Relaxed structures: Pnma CuSbS2(001) on P-4m2 CdZnTe2(001) [zincblende (100)]

5 cells of CuSbS2(001) on 6 of CdZnTe2(001), with [100] along [110]; the film is strained by +3.7% and −0.2% in the plane and −0.8% along its normal. The learned potential PET-MAD placed the film on the substrate, for up to three pairs of terminations. DFT then relaxed up to 6 Å on each side of the interface, with the rest of the substrate held and the rest of the film rigid, and the same atoms of each slab alone.

The interface (24 Cd, 40 Cu, 80 S, 40 Sb, 48 Te and 24 Zn atoms), relaxed in r2SCAN+rVV10:
256
Lattice="4.4305 4.4305 0 -13.2915 13.2915 0 0 0 67.2" pbc="T T F"
Zn 2.218 2.222 7.574
Te -2.206 4.206 7.575
Te 2.222 4.668 7.579
Zn -2.213 6.652 7.574
Te -6.636 8.637 7.575
Te -2.208 9.098 7.579
Zn -6.643 11.083 7.574
Te -11.067 13.067 7.575
Te -6.639 13.529 7.579
Cd -4.42 4.427 9.357
Cd 0.008 4.429 9.36
Cd -8.851 8.857 9.357
Cd -4.422 8.859 9.36
Cd -13.281 13.288 9.357
Cd -8.853 13.29 9.36
Te 0.008 2.212 11.101
Te -4.422 6.643 11.101
Te -0.007 6.645 11.102
Te -8.853 11.073 11.101
Te -4.438 11.075 11.102
Te -8.868 15.506 11.102
Zn -2.215 2.215 12.551
Zn 2.215 2.215 12.551
Zn -6.646 6.646 12.551
Zn -2.215 6.646 12.551
Zn -11.076 11.076 12.551
Zn -6.646 11.076 12.551
Te -2.215 4.431 14.014
Te 2.215 4.431 14.014
Te -6.646 8.861 14.014
Te -2.215 8.861 14.014
Te -11.076 13.292 14.014
Te -6.646 13.292 14.014
Cd 0 0 15.742
Cd -4.431 4.431 15.742
Cd 0 4.431 15.742
Cd -8.861 8.861 15.742
Cd -4.431 8.861 15.742
Cd -8.861 13.291 15.742
Te 0 2.215 17.469
Te -4.431 6.646 17.469
Te 0 6.646 17.469
Te -8.861 11.076 17.469
Te -4.431 11.076 17.469
Te -8.861 15.507 17.469
Zn -2.215 2.215 18.932
Zn 2.215 2.215 18.932
Zn -6.646 6.646 18.932
Zn -2.215 6.646 18.932
Zn -11.076 11.076 18.932
Zn -6.646 11.076 18.932
Te -2.215 4.431 20.395
Te 2.215 4.431 20.395
Te -6.646 8.861 20.395
Te -2.215 8.861 20.395
Te -11.076 13.292 20.395
Te -6.646 13.292 20.395
Cd 0 0 22.122
Cd -4.431 4.431 22.122
Cd 0 4.431 22.122
Cd -8.861 8.861 22.122
Cd -4.431 8.861 22.122
Cd -8.861 13.291 22.122
Te 0 2.215 23.85
Te -4.431 6.646 23.85
Te 0 6.646 23.85
Te -8.861 11.076 23.85
Te -4.431 11.076 23.85
Te -8.861 15.507 23.85
Zn -2.215 2.215 25.313
Zn 2.215 2.215 25.313
Zn -6.646 6.646 25.313
Zn -2.215 6.646 25.313
Zn -11.076 11.076 25.313
Zn -6.646 11.076 25.313
Te 2.161 4.434 26.698
Te -11.012 13.287 26.7
Te -2.215 4.421 26.79
Te -2.177 8.85 26.826
Te -6.658 8.869 26.83
Te -6.631 13.304 26.8
Cd -8.854 17.651 28.256
Cd 0.011 4.418 28.498
Cd -4.407 8.878 28.543
Cd -8.854 13.424 28.492
Cd 0.052 8.713 28.585
Cd -4.445 13.289 28.585
Te 0.291 2.076 30.034
Te -9.269 15.641 30.138
Te -4.306 6.593 30.267
Te -4.626 11.073 30.323
Te -9.098 11.235 30.252
Te 0.079 6.492 30.366
Zn 2.471 6.265 31.193
Zn -2.252 11.059 31.233
Zn -11.453 11.453 31.236
Sb -2.254 5.853 33.03
Sb -7.45 11.134 32.994
Sb 0.571 3.329 33.053
Sb -10.02 13.893 33.097
Sb -4.694 8.646 33.161
S -1.216 1.609 33.461
S -3.856 4.155 33.526
S -9.108 9.473 33.511
S -11.754 12.167 33.484
S -6.459 6.918 33.552
Cu 4.004 4.092 34.456
Cu -1.288 9.399 34.525
Cu -6.561 14.685 34.524
S 2.416 2.447 34.636
Cu 1.323 6.718 34.589
Cu -3.958 12.045 34.581
S -8.194 13.091 34.638
S -0.286 5.111 34.662
S -2.892 7.782 34.684
S -5.524 10.406 34.725
S 0.183 0.198 36.638
S -2.467 2.85 36.702
S -5.135 5.518 36.678
S -7.782 8.173 36.708
S -10.446 10.838 36.679
Cu -8.826 12.475 36.743
Cu 1.802 1.833 36.758
Cu -0.862 4.488 36.765
Cu -3.521 7.149 36.775
Cu -6.18 9.796 36.801
S 1.065 3.756 37.823
S -1.593 6.415 37.823
S -4.251 9.073 37.823
S -6.909 11.731 37.823
S -9.568 14.389 37.823
Sb 2.8 5.446 38.321
Sb 0.142 8.104 38.321
Sb -2.516 10.762 38.321
Sb -5.174 13.421 38.321
Sb -7.833 16.079 38.321
Sb 1.683 1.806 40.137
Sb -0.975 4.464 40.137
Sb -3.633 7.122 40.137
Sb -6.292 9.781 40.137
Sb -8.95 12.439 40.137
S 3.425 3.489 40.632
S 0.767 6.147 40.632
S -1.892 8.806 40.632
S -4.55 11.464 40.632
S -7.208 14.122 40.632
Cu 2.682 5.404 41.697
Cu 0.024 8.062 41.697
Cu -2.635 10.72 41.697
Cu -5.293 13.379 41.697
Cu -7.951 16.037 41.697
S -0.133 2.616 41.777
S -2.791 5.274 41.777
S -5.45 7.933 41.777
S -8.108 10.591 41.777
S -10.766 13.249 41.777
S 2.083 4.831 43.827
S -0.575 7.489 43.827
S -3.233 10.147 43.827
S -5.892 12.806 43.827
S -8.55 15.464 43.827
Cu 0.464 3.19 43.906
Cu -2.194 5.848 43.906
Cu -4.852 8.507 43.906
Cu -7.51 11.165 43.906
Cu -10.169 13.823 43.906
S 1.207 1.275 44.973
S -1.452 3.933 44.973
S -4.11 6.592 44.973
S -6.768 9.25 44.973
S -9.427 11.908 44.973
Sb 3.901 4.018 45.469
Sb 1.242 6.676 45.469
Sb -1.416 9.334 45.469
Sb -4.074 11.992 45.469
Sb -6.733 14.651 45.469
Sb 0.589 3.221 47.283
Sb -2.069 5.88 47.283
Sb -4.728 8.538 47.283
Sb -7.386 11.196 47.283
Sb -10.044 13.855 47.283
S -1.153 1.54 47.786
S -3.811 4.199 47.786
S -6.469 6.857 47.786
S -9.127 9.515 47.786
S -11.786 12.174 47.786
Cu 4.016 4.053 48.847
Cu 1.357 6.712 48.847
Cu -1.301 9.37 48.847
Cu -3.959 12.028 48.847
Cu -6.618 14.687 48.847
S 2.402 2.41 48.924
S -0.256 5.069 48.924
S -2.915 7.727 48.924
S -5.573 10.385 48.924
S -8.231 13.044 48.924
S 0.183 0.201 50.977
S -2.475 2.859 50.977
S -5.133 5.518 50.977
S -7.792 8.176 50.977
S -10.45 10.834 50.977
Cu 1.802 1.837 51.057
Cu -0.856 4.495 51.057
Cu -3.514 7.153 51.057
Cu -6.173 9.812 51.057
Cu -8.831 12.47 51.057
S 1.065 3.756 52.12
S -1.593 6.415 52.12
S -4.251 9.073 52.12
S -6.909 11.731 52.12
S -9.568 14.389 52.12
Sb 2.8 5.446 52.618
Sb 0.142 8.104 52.618
Sb -2.516 10.762 52.618
Sb -5.174 13.421 52.618
Sb -7.833 16.079 52.618
Sb 1.683 1.806 54.434
Sb -0.975 4.464 54.434
Sb -3.633 7.122 54.434
Sb -6.292 9.781 54.434
Sb -8.95 12.439 54.434
S 3.425 3.489 54.929
S 0.767 6.147 54.929
S -1.892 8.806 54.929
S -4.55 11.464 54.929
S -7.208 14.122 54.929
Cu 2.679 5.401 55.971
Cu 0.021 8.059 55.971
Cu -2.637 10.717 55.971
Cu -5.296 13.376 55.971
Cu -7.954 16.034 55.971
S -0.139 2.62 56.059
S -2.798 5.278 56.059
S -5.456 7.937 56.059
S -8.114 10.595 56.059
S -10.773 13.253 56.059
S 2.068 4.808 58.084
S -0.59 7.466 58.084
S -3.249 10.125 58.084
S -5.907 12.783 58.084
S -8.565 15.441 58.084
Cu 0.452 3.195 58.2
Cu -2.207 5.854 58.2
Cu -4.865 8.512 58.2
Cu -7.523 11.17 58.2
Cu -10.181 13.829 58.2
S 1.212 1.297 59.238
S -1.446 3.955 59.238
S -4.104 6.614 59.238
S -6.763 9.272 59.238
S -9.421 11.93 59.238
Sb 3.997 4.079 59.639
Sb 1.339 6.737 59.639
Sb -1.319 9.395 59.639
Sb -3.978 12.054 59.639
Sb -6.636 14.712 59.639

The strained slab of Pnma CuSbS2(001) alone (40 Cu, 80 S and 40 Sb atoms), relaxed in r2SCAN+rVV10:
160
Lattice="4.4305 4.4305 0 -13.2915 13.2915 0 0 0 40.32" pbc="T T F"
Sb 0.494 3.179 6.899
Sb -2.164 5.838 6.899
Sb -4.822 8.496 6.899
Sb -7.481 11.154 6.899
Sb -10.139 13.812 6.899
S -1.154 1.529 7.306
S -3.812 4.187 7.306
S -6.471 6.846 7.306
S -9.129 9.504 7.306
S -11.787 12.162 7.306
Cu 4.048 4.073 8.337
Cu 1.39 6.731 8.337
Cu -1.269 9.39 8.337
Cu -3.927 12.048 8.337
Cu -6.585 14.706 8.337
S 2.432 2.459 8.43
S -0.226 5.117 8.43
S -2.885 7.776 8.43
S -5.543 10.434 8.43
S -8.201 13.092 8.43
S 0.195 0.199 10.473
Cu 1.81 1.839 10.535
S -2.464 2.857 10.473
Cu -0.848 4.497 10.535
S -5.122 5.515 10.473
Cu -3.506 7.156 10.535
S -7.78 8.174 10.473
Cu -6.165 9.814 10.535
S -10.438 10.832 10.473
Cu -8.823 12.472 10.535
S 1.073 3.76 11.607
S -1.585 6.418 11.607
S -4.243 9.076 11.607
S -6.902 11.735 11.607
S -9.56 14.393 11.607
Sb 2.808 5.449 12.106
Sb 0.15 8.107 12.106
Sb -2.509 10.766 12.106
Sb -5.167 13.424 12.106
Sb -7.825 16.082 12.106
Sb 1.691 1.809 13.921
Sb -0.967 4.468 13.921
Sb -3.626 7.126 13.921
Sb -6.284 9.784 13.921
Sb -8.942 12.442 13.921
S 3.433 3.493 14.416
S 0.774 6.151 14.416
S -1.884 8.809 14.416
S -4.542 11.468 14.416
S -7.201 14.126 14.416
Cu 2.69 5.407 15.481
Cu 0.031 8.066 15.481
Cu -2.627 10.724 15.481
Cu -5.285 13.382 15.481
Cu -7.944 16.041 15.481
S -0.125 2.619 15.561
S -2.784 5.278 15.561
S -5.442 7.936 15.561
S -8.1 10.594 15.561
S -10.759 13.253 15.561
S 2.091 4.834 17.611
S -0.568 7.492 17.611
S -3.226 10.151 17.611
S -5.884 12.809 17.611
S -8.542 15.467 17.611
Cu 0.472 3.194 17.691
Cu -2.186 5.852 17.691
Cu -4.845 8.51 17.691
Cu -7.503 11.168 17.691
Cu -10.161 13.827 17.691
S 1.214 1.279 18.757
S -1.444 3.937 18.757
S -4.102 6.595 18.757
S -6.761 9.254 18.757
S -9.419 11.912 18.757
Sb 3.908 4.021 19.253
Sb 1.25 6.679 19.253
Sb -1.409 9.338 19.253
Sb -4.067 11.996 19.253
Sb -6.725 14.654 19.253
Sb 0.597 3.225 21.067
Sb -2.062 5.883 21.067
Sb -4.72 8.542 21.067
Sb -7.378 11.2 21.067
Sb -10.037 13.858 21.067
S -1.145 1.544 21.57
S -3.803 4.202 21.57
S -6.462 6.86 21.57
S -9.12 9.519 21.57
S -11.778 12.177 21.57
Cu 4.023 4.057 22.631
Cu 1.365 6.715 22.631
Cu -1.293 9.373 22.631
Cu -3.952 12.032 22.631
Cu -6.61 14.69 22.631
S 2.409 2.414 22.709
S -0.249 5.072 22.709
S -2.907 7.73 22.709
S -5.566 10.389 22.709
S -8.224 13.047 22.709
S 0.191 0.205 24.761
Cu 1.81 1.84 24.842
S -2.467 2.863 24.761
Cu -0.848 4.499 24.842
S -5.126 5.521 24.761
Cu -3.507 7.157 24.842
S -7.784 8.18 24.761
Cu -6.165 9.815 24.842
S -10.442 10.838 24.761
Cu -8.823 12.473 24.842
S 1.073 3.76 25.904
S -1.585 6.418 25.904
S -4.243 9.076 25.904
S -6.902 11.735 25.904
S -9.56 14.393 25.904
Sb 2.808 5.449 26.403
Sb 0.15 8.107 26.403
Sb -2.509 10.766 26.403
Sb -5.167 13.424 26.403
Sb -7.825 16.082 26.403
Sb 1.691 1.809 28.218
Sb -0.967 4.468 28.218
Sb -3.626 7.126 28.218
Sb -6.284 9.784 28.218
Sb -8.942 12.442 28.218
S 3.433 3.493 28.713
S 0.774 6.151 28.713
S -1.884 8.809 28.713
S -4.542 11.468 28.713
S -7.201 14.126 28.713
S -0.132 2.624 29.843
S -2.79 5.282 29.843
Cu 2.687 5.404 29.755
S -5.448 7.94 29.843
Cu 0.029 8.062 29.755
S -8.107 10.598 29.843
Cu -2.63 10.721 29.755
S -10.765 13.257 29.843
Cu -5.288 13.379 29.755
Cu -7.946 16.037 29.755
S 2.076 4.812 31.868
S -0.583 7.47 31.868
S -3.241 10.128 31.868
S -5.899 12.787 31.868
S -8.558 15.445 31.868
Cu 0.459 3.199 31.984
Cu -2.199 5.857 31.984
Cu -4.857 8.515 31.984
Cu -7.516 11.174 31.984
Cu -10.174 13.832 31.984
S 1.22 1.3 33.022
S -1.439 3.959 33.022
S -4.097 6.617 33.022
S -6.755 9.275 33.022
S -9.414 11.934 33.022
Sb 4.005 4.082 33.423
Sb 1.346 6.741 33.423
Sb -1.312 9.399 33.423
Sb -3.97 12.057 33.423
Sb -6.628 14.716 33.423

The interface (24 Cd, 40 Cu, 80 S, 40 Sb, 48 Te and 24 Zn atoms), relaxed in r2SCAN+rVV10:
256
Lattice="4.4305 4.4305 0 -13.2915 13.2915 0 0 0 67.2" pbc="T T F"
Zn 2.218 2.222 7.612
Te -2.206 4.206 7.614
Te 2.222 4.668 7.617
Zn -2.213 6.652 7.612
Te -6.636 8.637 7.614
Te -2.208 9.098 7.617
Zn -6.643 11.083 7.612
Te -11.067 13.067 7.614
Te -6.639 13.529 7.617
Cd -4.42 4.427 9.395
Cd 0.008 4.429 9.398
Cd -8.851 8.857 9.395
Cd -4.422 8.859 9.398
Cd -13.281 13.288 9.395
Cd -8.853 13.29 9.398
Te 0.008 2.212 11.139
Te -4.422 6.643 11.139
Te -0.007 6.645 11.14
Te -8.853 11.073 11.139
Te -4.438 11.075 11.14
Te -8.868 15.506 11.14
Zn -2.215 2.215 12.59
Zn 2.215 2.215 12.59
Zn -6.646 6.646 12.59
Zn -2.215 6.646 12.59
Zn -11.076 11.076 12.59
Zn -6.646 11.076 12.59
Te -2.215 4.431 14.053
Te 2.215 4.431 14.053
Te -6.646 8.861 14.053
Te -2.215 8.861 14.053
Te -11.076 13.292 14.053
Te -6.646 13.292 14.053
Cd 0 0 15.78
Cd -4.431 4.431 15.78
Cd 0 4.431 15.78
Cd -8.861 8.861 15.78
Cd -4.431 8.861 15.78
Cd -8.861 13.291 15.78
Te 0 2.215 17.507
Te -4.431 6.646 17.507
Te 0 6.646 17.507
Te -8.861 11.076 17.507
Te -4.431 11.076 17.507
Te -8.861 15.507 17.507
Zn -2.215 2.215 18.97
Zn 2.215 2.215 18.97
Zn -6.646 6.646 18.97
Zn -2.215 6.646 18.97
Zn -11.076 11.076 18.97
Zn -6.646 11.076 18.97
Te -2.215 4.431 20.433
Te 2.215 4.431 20.433
Te -6.646 8.861 20.433
Te -2.215 8.861 20.433
Te -11.076 13.292 20.433
Te -6.646 13.292 20.433
Cd 0 0 22.161
Cd -4.431 4.431 22.161
Cd 0 4.431 22.161
Cd -8.861 8.861 22.161
Cd -4.431 8.861 22.161
Cd -8.861 13.291 22.161
Te 0 2.215 23.888
Te -4.431 6.646 23.888
Te 0 6.646 23.888
Te -8.861 11.076 23.888
Te -4.431 11.076 23.888
Te -8.861 15.507 23.888
Zn -2.215 2.215 25.351
Zn 2.215 2.215 25.351
Zn -6.646 6.646 25.351
Zn -2.215 6.646 25.351
Zn -11.076 11.076 25.351
Zn -6.646 11.076 25.351
Te -2.216 4.424 26.749
Te 2.237 4.432 26.821
Te -6.671 8.848 26.825
Te -2.268 8.88 26.785
Te -11.124 13.29 26.836
Te -6.669 13.289 26.818
Cd -0.017 8.856 28.41
Cd -0.021 4.488 28.473
Cd -4.466 8.92 28.542
Cd -8.91 13.349 28.547
Cd 4.404 4.446 28.636
Cd -4.476 13.26 28.555
Te -4.018 6.61 30.098
Te 0.072 2.329 30.209
Te -0.241 6.694 30.233
Te -8.569 11.083 30.158
Te -8.945 15.466 30.435
Te -4.492 11.067 30.463
Zn -6.431 6.659 30.644
Zn -2.296 2.405 31.129
Zn -6.483 15.3 31.133
Cu -0.64 6.12 32.805
S -2.154 4.439 32.866
Cu -5.765 11.376 32.896
Cu -8.681 14.275 32.903
S -7.362 9.734 32.997
S -10.212 12.582 33.001
S -6.495 13.541 33.033
S 0.641 1.762 33.31
S -4.965 7.23 33.25
S 1.546 5.51 33.38
Cu 2.104 3.41 33.769
Cu -3.368 8.756 33.763
S -1.286 7.989 33.942
Sb -9.368 10.542 34.29
S -4.041 10.82 34.309
S -9.158 15.96 34.37
Sb -4.043 5.23 34.545
Sb -1.368 2.633 34.555
Sb -6.72 8.084 34.871
Sb -11.871 13.25 34.897
Sb 2.011 3.338 36.594
Sb -0.688 5.974 36.622
Sb -3.326 8.661 36.585
Sb -5.988 11.288 36.59
Sb -8.644 13.952 36.591
S 3.675 5.051 37.069
S 0.996 7.658 37.08
S -1.627 10.335 37.071
S -4.341 12.996 37.123
S -6.967 15.613 37.147
Cu -1.521 2.495 38.133
Cu -4.179 5.154 38.133
Cu -6.837 7.812 38.133
Cu -9.496 10.47 38.133
Cu -12.154 13.129 38.133
S 0.122 4.111 38.213
S -2.536 6.769 38.213
S -5.195 9.427 38.213
S -7.853 12.086 38.213
S -10.511 14.744 38.213
Cu 0.696 4.708 40.342
S 2.337 6.327 40.263
Cu -1.962 7.367 40.342
S -0.322 8.985 40.263
Cu -4.621 10.025 40.342
S -2.98 11.644 40.263
Cu -7.279 12.683 40.342
S -5.638 14.302 40.263
Cu -9.937 15.342 40.342
S -8.297 16.96 40.263
S 1.44 2.792 41.409
S -1.219 5.45 41.409
S -3.877 8.109 41.409
S -6.535 10.767 41.409
S -9.194 13.425 41.409
Sb -0.249 1.056 41.905
Sb -2.907 3.714 41.905
Sb -5.565 6.372 41.905
Sb -8.224 9.03 41.905
Sb -10.882 11.689 41.905
Sb 0.727 4.833 43.719
Sb -1.931 7.491 43.719
Sb -4.589 10.149 43.719
Sb -7.247 12.808 43.719
Sb -9.906 15.466 43.719
S -0.954 3.091 44.222
S -3.612 5.75 44.222
S -6.27 8.408 44.222
S -8.929 11.066 44.222
S -11.587 13.725 44.222
Cu -0.213 1.171 45.283
Cu -2.871 3.829 45.283
Cu -5.529 6.487 45.283
Cu -8.188 9.145 45.283
Cu -10.846 11.804 45.283
S 2.575 3.987 45.36
S -0.084 6.646 45.36
S -2.742 9.304 45.36
S -5.4 11.962 45.36
S -8.059 14.621 45.36
S 0.365 1.769 47.413
S -2.293 4.427 47.413
S -4.951 7.085 47.413
S -7.609 9.744 47.413
S -10.268 12.402 47.413
Cu 2.001 3.388 47.493
Cu -0.657 6.046 47.493
Cu -3.316 8.704 47.493
Cu -5.974 11.363 47.493
Cu -8.632 14.021 47.493
S 1.262 5.309 48.556
S -1.396 7.968 48.556
S -4.054 10.626 48.556
S -6.713 13.284 48.556
S -9.371 15.943 48.556
Sb -1.479 2.614 49.054
Sb -4.137 5.272 49.054
Sb -6.795 7.931 49.054
Sb -9.454 10.589 49.054
Sb -12.112 13.247 49.054
Sb 1.97 3.269 50.87
Sb -0.688 5.927 50.87
Sb -3.347 8.585 50.87
Sb -6.005 11.244 50.87
Sb -8.663 13.902 50.87
S 3.654 5.01 51.365
S 0.995 7.669 51.365
S -1.663 10.327 51.365
S -4.322 12.985 51.365
S -6.98 15.644 51.365
Cu -1.521 2.495 52.43
Cu -4.179 5.154 52.43
Cu -6.837 7.812 52.43
Cu -9.496 10.47 52.43
Cu -12.154 13.129 52.43
S 0.122 4.111 52.51
S -2.536 6.769 52.51
S -5.195 9.427 52.51
S -7.853 12.086 52.51
S -10.511 14.744 52.51
Cu 0.696 4.708 54.639
S 2.337 6.327 54.56
Cu -1.962 7.367 54.639
S -0.322 8.985 54.56
Cu -4.621 10.025 54.639
S -2.98 11.644 54.56
Cu -7.279 12.683 54.639
S -5.638 14.302 54.56
Cu -9.937 15.342 54.639
S -8.297 16.96 54.56
S 1.472 2.821 55.66
S -1.186 5.479 55.66
S -3.845 8.137 55.66
S -6.503 10.796 55.66
S -9.161 13.454 55.66
Sb -0.199 1.135 56.146
Sb -2.857 3.794 56.146
Sb -5.516 6.452 56.146
Sb -8.174 9.11 56.146
Sb -10.832 11.769 56.146
Sb 0.898 4.906 58.127
Sb -1.76 7.564 58.127
Sb -4.419 10.223 58.127
Sb -7.077 12.881 58.127
Sb -9.735 15.539 58.127
Cu -0.179 1.171 58.844
Cu -2.837 3.829 58.844
Cu -5.495 6.487 58.844
Cu -8.154 9.146 58.844
Cu -10.812 11.804 58.844
S -0.705 3.303 59.013
S -3.364 5.961 59.013
S -6.022 8.619 59.013
S -8.68 11.278 59.013
S -11.339 13.936 59.013
S 2.77 4.117 59.655
S 0.112 6.776 59.655
S -2.547 9.434 59.655
S -5.205 12.092 59.655
S -7.863 14.751 59.655

The strained slab of Pnma CuSbS2(001) alone (40 Cu, 80 S and 40 Sb atoms), relaxed in r2SCAN+rVV10:
160
Lattice="4.4305 4.4305 0 -13.2915 13.2915 0 0 0 40.32" pbc="T T F"
S 0.486 1.851 6.878
S -2.169 4.507 6.878
S -4.828 7.168 6.877
S -7.487 9.825 6.878
S -10.145 12.484 6.878
S 1.43 5.45 7.544
S -1.227 8.111 7.52
S -3.884 10.768 7.526
S -6.543 13.425 7.531
S -9.201 16.084 7.526
Cu 1.966 3.325 7.699
Cu -0.696 5.988 7.699
Cu -3.351 8.643 7.704
Cu -6.009 11.301 7.701
Cu -8.668 13.96 7.701
Sb -1.391 2.63 8.4
Sb -4.051 5.285 8.394
Sb -6.709 7.944 8.396
Sb -9.367 10.603 8.397
Sb -12.027 13.261 8.396
Sb 1.962 3.317 10.39
Sb -0.697 5.975 10.39
Sb -3.355 8.633 10.391
Sb -6.013 11.291 10.391
Sb -8.672 13.95 10.391
S 3.634 5.008 10.862
S 0.975 7.666 10.863
S -1.683 10.324 10.863
S -4.341 12.982 10.863
S -7 15.641 10.862
Cu -1.571 2.468 11.908
Cu -4.229 5.126 11.908
Cu -6.888 7.784 11.908
Cu -9.546 10.443 11.908
Cu -12.204 13.101 11.908
S 0.071 4.083 11.988
S -2.587 6.741 11.988
S -5.245 9.399 11.988
S -7.904 12.058 11.988
S -10.562 14.716 11.988
S 2.286 6.299 14.038
S -0.372 8.957 14.038
S -3.03 11.616 14.038
S -5.689 14.274 14.038
S -8.347 16.932 14.038
Cu 0.646 4.68 14.117
Cu -2.013 7.339 14.117
Cu -4.671 9.997 14.117
Cu -7.329 12.655 14.117
Cu -9.988 15.314 14.117
S 1.389 2.764 15.184
S -1.269 5.423 15.184
S -3.928 8.081 15.184
S -6.586 10.739 15.184
S -9.244 13.397 15.184
Sb -0.299 1.028 15.68
Sb -2.958 3.686 15.68
Sb -5.616 6.344 15.68
Sb -8.274 9.002 15.68
Sb -10.932 11.661 15.68
Sb 0.677 4.805 17.494
Sb -1.981 7.463 17.494
Sb -4.64 10.121 17.494
Sb -7.298 12.78 17.494
Sb -9.956 15.438 17.494
S -1.004 3.063 17.997
S -3.663 5.722 17.997
S -6.321 8.38 17.997
S -8.979 11.038 17.997
S -11.637 13.697 17.997
Cu -0.263 1.143 19.058
Cu -2.922 3.801 19.058
S 2.524 3.959 19.136
Cu -5.58 6.459 19.058
S -0.134 6.618 19.136
Cu -8.238 9.117 19.058
S -2.792 9.276 19.136
Cu -10.897 11.776 19.058
S -5.451 11.934 19.136
S -8.109 14.593 19.136
S 0.315 1.741 21.188
S -2.343 4.399 21.188
S -5.002 7.058 21.188
S -7.66 9.716 21.188
S -10.318 12.374 21.188
Cu 1.951 3.36 21.268
Cu -0.708 6.018 21.268
Cu -3.366 8.677 21.268
Cu -6.024 11.335 21.268
Cu -8.683 13.993 21.268
S 1.212 5.281 22.331
S -1.447 7.94 22.331
S -4.105 10.598 22.331
S -6.763 13.256 22.331
S -9.421 15.915 22.331
Sb -1.529 2.586 22.829
Sb -4.188 5.244 22.829
Sb -6.846 7.903 22.829
Sb -9.504 10.561 22.829
Sb -12.162 13.219 22.829
Sb 1.919 3.241 24.645
Sb -0.739 5.899 24.645
Sb -3.397 8.558 24.645
Sb -6.055 11.216 24.645
Sb -8.714 13.874 24.645
S 3.603 4.982 25.14
S 0.945 7.641 25.14
S -1.714 10.299 25.14
S -4.372 12.957 25.14
S -7.03 15.616 25.14
Cu -1.571 2.468 26.205
Cu -4.229 5.126 26.205
Cu -6.888 7.784 26.205
Cu -9.546 10.443 26.205
Cu -12.204 13.101 26.205
S 0.071 4.083 26.285
S -2.587 6.741 26.285
S -5.245 9.399 26.285
S -7.904 12.058 26.285
S -10.562 14.716 26.285
S 2.286 6.299 28.335
S -0.372 8.957 28.335
S -3.03 11.616 28.335
S -5.689 14.274 28.335
S -8.347 16.932 28.335
Cu 0.646 4.68 28.414
Cu -2.013 7.339 28.414
Cu -4.671 9.997 28.414
Cu -7.329 12.655 28.414
Cu -9.988 15.314 28.414
S 1.421 2.793 29.435
S -1.237 5.451 29.435
S -3.895 8.11 29.435
S -6.554 10.768 29.435
S -9.212 13.426 29.435
Sb -0.25 1.108 29.921
Sb -2.908 3.766 29.921
Sb -5.566 6.424 29.921
Sb -8.224 9.082 29.921
Sb -10.883 11.741 29.921
Sb 0.847 4.878 31.902
Sb -1.811 7.536 31.902
Sb -4.469 10.195 31.902
Sb -7.127 12.853 31.902
Sb -9.786 15.511 31.902
Cu -0.229 1.143 32.619
Cu -2.888 3.801 32.619
Cu -5.546 6.46 32.619
Cu -8.204 9.118 32.619
Cu -10.863 11.776 32.619
S -0.756 3.275 32.788
S -3.414 5.933 32.788
S -6.072 8.591 32.788
S -8.731 11.25 32.788
S -11.389 13.908 32.788
S 2.72 4.09 33.43
S 0.061 6.748 33.43
S -2.597 9.406 33.43
S -5.255 12.065 33.43
S -7.914 14.723 33.43
